Relaxed structures from a DFT study of atomic Cl adsorbed on Ni-terminated δ-Ni2Si(100) (axes b < a < c)

They can include metastable forms and reference structures, such as a clean host or a free molecule. Learned potentials proposed many of the starting structures, and made any amorphous part.

A slab (ClNi48Si24), relaxed in rev-vdW-DF2 with the first 32 atoms held:
73
Lattice="10.2355 0 0 -0.551 10.2207 0 0 0 22.5" pbc="T T F"
Ni 0.311 1.679 6
Ni 7.85 4.234 6
Ni 5.154 6.789 6
Ni 2.457 9.344 6
Ni 4.737 0.949 6.646
Ni 2.041 3.504 6.646
Ni 9.58 6.059 6.646
Ni 6.883 8.614 6.646
Si 9.008 0.055 6.872
Si 6.311 2.61 6.872
Si 3.615 5.165 6.872
Si 0.918 7.72 6.872
Si 2.542 1.332 7.232
Si -0.155 3.887 7.232
Si 7.384 6.443 7.232
Si 4.687 8.998 7.232
Ni 8.507 2.226 7.459
Ni 5.81 4.782 7.459
Ni 3.114 7.337 7.459
Ni 0.417 9.892 7.459
Ni 6.777 0.401 8.104
Ni 4.081 2.956 8.104
Ni 1.384 5.511 8.104
Ni 8.923 8.067 8.104
Ni 0.762 2.154 8.508
Ni 8.3 4.709 8.508
Ni 5.604 7.264 8.508
Ni 2.907 9.819 8.508
Ni 9.268 0.329 9.154
Ni 6.571 2.884 9.154
Ni 3.874 5.439 9.154
Ni 1.178 7.994 9.154
Si 9.828 6.321 9.225
Si 4.998 1.224 9.35
Si 2.308 3.77 9.366
Si 7.135 8.896 9.366
Si 8.73 2.458 9.797
Si 6.029 5.017 9.797
Si 3.347 7.574 9.775
Si 0.641 10.138 9.775
Ni 2.777 1.58 9.938
Ni 0.081 4.128 9.894
Ni 7.611 6.691 9.894
Ni 4.922 9.246 9.938
Ni 7.198 0.832 10.545
Ni 4.488 3.399 10.545
Ni 1.84 5.907 10.568
Ni 9.294 8.543 10.567
Ni 0.37 1.734 11.03
Ni 5.206 6.851 11.03
Ni 2.515 9.406 11.046
Ni 7.86 4.245 11.094
Ni 9.553 6.032 11.404
Ni 4.737 0.948 11.582
Ni 1.985 3.516 11.623
Ni 6.898 8.559 11.623
Si 0.917 7.72 11.857
Ni 8.504 2.144 12.227
Si -0.204 3.869 12.206
Ni 5.728 4.774 12.227
Si 7.368 6.392 12.206
Ni 3.118 7.315 12.209
Ni 0.395 9.895 12.209
Si 2.541 1.338 12.268
Si 6.267 2.563 12.29
Si 4.694 8.998 12.268
Si 3.468 5.091 12.352
Si 8.39 10.125 12.352
Ni 6.748 0.369 12.915
Ni 4.051 2.926 12.915
Ni 1.174 5.607 12.97
Ni 9.03 7.862 12.97
Cl -0.107 6.639 14.559

A slab (ClNi48Si24), relaxed in rev-vdW-DF2 with the first 32 atoms held:
73
Lattice="10.2355 0 0 -0.551 10.2207 0 0 0 22.5" pbc="T T F"
Ni 0.311 1.679 6
Ni 7.85 4.234 6
Ni 5.154 6.789 6
Ni 2.457 9.344 6
Ni 4.737 0.949 6.646
Ni 2.041 3.504 6.646
Ni 9.58 6.059 6.646
Ni 6.883 8.614 6.646
Si 9.008 0.055 6.872
Si 6.311 2.61 6.872
Si 3.615 5.165 6.872
Si 0.918 7.72 6.872
Si 2.542 1.332 7.232
Si -0.155 3.887 7.232
Si 7.384 6.443 7.232
Si 4.687 8.998 7.232
Ni 8.507 2.226 7.459
Ni 5.81 4.782 7.459
Ni 3.114 7.337 7.459
Ni 0.417 9.892 7.459
Ni 6.777 0.401 8.104
Ni 4.081 2.956 8.104
Ni 1.384 5.511 8.104
Ni 8.923 8.067 8.104
Ni 0.762 2.154 8.508
Ni 8.3 4.709 8.508
Ni 5.604 7.264 8.508
Ni 2.907 9.819 8.508
Ni 9.268 0.329 9.154
Ni 6.571 2.884 9.154
Ni 3.874 5.439 9.154
Ni 1.178 7.994 9.154
Si 4.994 1.225 9.344
Si 2.303 3.775 9.344
Si 9.839 6.331 9.321
Si 7.14 8.888 9.321
Si 8.726 2.471 9.79
Si 6.032 5.016 9.784
Si 3.346 7.569 9.79
Si 0.64 10.128 9.788
Ni 2.769 1.572 9.925
Ni 0.08 4.131 9.91
Ni 7.621 6.693 9.908
Ni 4.918 9.246 9.91
Ni 7.192 0.834 10.538
Ni 4.486 3.384 10.532
Ni 1.794 5.949 10.538
Ni 9.336 8.502 10.571
Ni 0.334 1.717 11.046
Ni 2.494 9.369 11.046
Ni 7.889 4.297 11.064
Ni 5.215 6.831 11.064
Ni 9.545 6.06 11.547
Ni 6.886 8.58 11.547
Ni 4.709 0.912 11.572
Ni 2.006 3.474 11.572
Si 8.946 0 12.221
Ni 8.465 2.21 12.213
Si -0.184 3.887 12.235
Ni 5.758 4.726 12.195
Ni 3.099 7.294 12.213
Si 0.867 7.656 12.221
Si 4.689 8.969 12.235
Ni 0.392 9.866 12.213
Si 2.518 1.308 12.252
Si 6.226 2.521 12.285
Si 3.53 5.075 12.285
Si 7.337 6.392 12.255
Ni 6.749 0.349 12.888
Ni 4.029 2.901 12.9
Ni 1.334 5.48 12.888
Ni 8.908 8.051 12.964
Cl 7.744 6.822 14.475

A slab (ClNi48Si24), relaxed in rev-vdW-DF2 with the first 32 atoms held:
73
Lattice="10.2355 0 0 -0.551 10.2207 0 0 0 22.5" pbc="T T F"
Ni 0.311 1.679 6
Ni 7.85 4.234 6
Ni 5.154 6.789 6
Ni 2.457 9.344 6
Ni 4.737 0.949 6.646
Ni 2.041 3.504 6.646
Ni 9.58 6.059 6.646
Ni 6.883 8.614 6.646
Si 9.008 0.055 6.872
Si 6.311 2.61 6.872
Si 3.615 5.165 6.872
Si 0.918 7.72 6.872
Si 2.542 1.332 7.232
Si -0.155 3.887 7.232
Si 7.384 6.443 7.232
Si 4.687 8.998 7.232
Ni 8.507 2.226 7.459
Ni 5.81 4.782 7.459
Ni 3.114 7.337 7.459
Ni 0.417 9.892 7.459
Ni 6.777 0.401 8.104
Ni 4.081 2.956 8.104
Ni 1.384 5.511 8.104
Ni 8.923 8.067 8.104
Ni 0.762 2.154 8.508
Ni 8.3 4.709 8.508
Ni 5.604 7.264 8.508
Ni 2.907 9.819 8.508
Ni 9.268 0.329 9.154
Ni 6.571 2.884 9.154
Ni 3.874 5.439 9.154
Ni 1.178 7.994 9.154
Si 2.301 3.771 9.321
Si 9.832 6.334 9.321
Si 5.002 1.216 9.351
Si 7.136 8.893 9.351
Si 3.358 7.595 9.733
Si 8.739 2.472 9.787
Si 6.042 5.03 9.787
Si 0.653 10.136 9.787
Ni 2.779 1.574 9.929
Ni 0.093 4.149 9.911
Ni 7.613 6.693 9.929
Ni 4.924 9.248 9.943
Ni 7.2 0.847 10.542
Ni 4.521 3.368 10.525
Ni 9.311 8.529 10.525
Ni 1.859 6.013 10.6
Ni 0.356 1.737 11.041
Ni 7.906 4.282 11.04
Ni 5.083 6.828 11.078
Ni 2.5 9.276 11.078
Ni 4.691 0.907 11.584
Ni 2.007 3.505 11.552
Ni 9.582 6.025 11.552
Ni 6.844 8.566 11.583
Si 3.569 5.108 12.078
Si 0.863 7.671 12.078
Ni 8.482 2.2 12.21
Ni 5.801 4.746 12.189
Ni 0.381 9.88 12.188
Si 2.515 1.325 12.26
Si 6.235 2.52 12.271
Si -0.158 3.884 12.253
Si 7.378 6.416 12.26
Si 4.657 8.965 12.277
Si 8.372 10.195 12.271
Ni 3.092 7.314 12.606
Ni 6.731 0.352 12.897
Ni 4.028 2.942 12.87
Ni 8.911 8.013 12.87
Ni 1.36 5.486 13.01
Cl 2.415 6.601 14.661
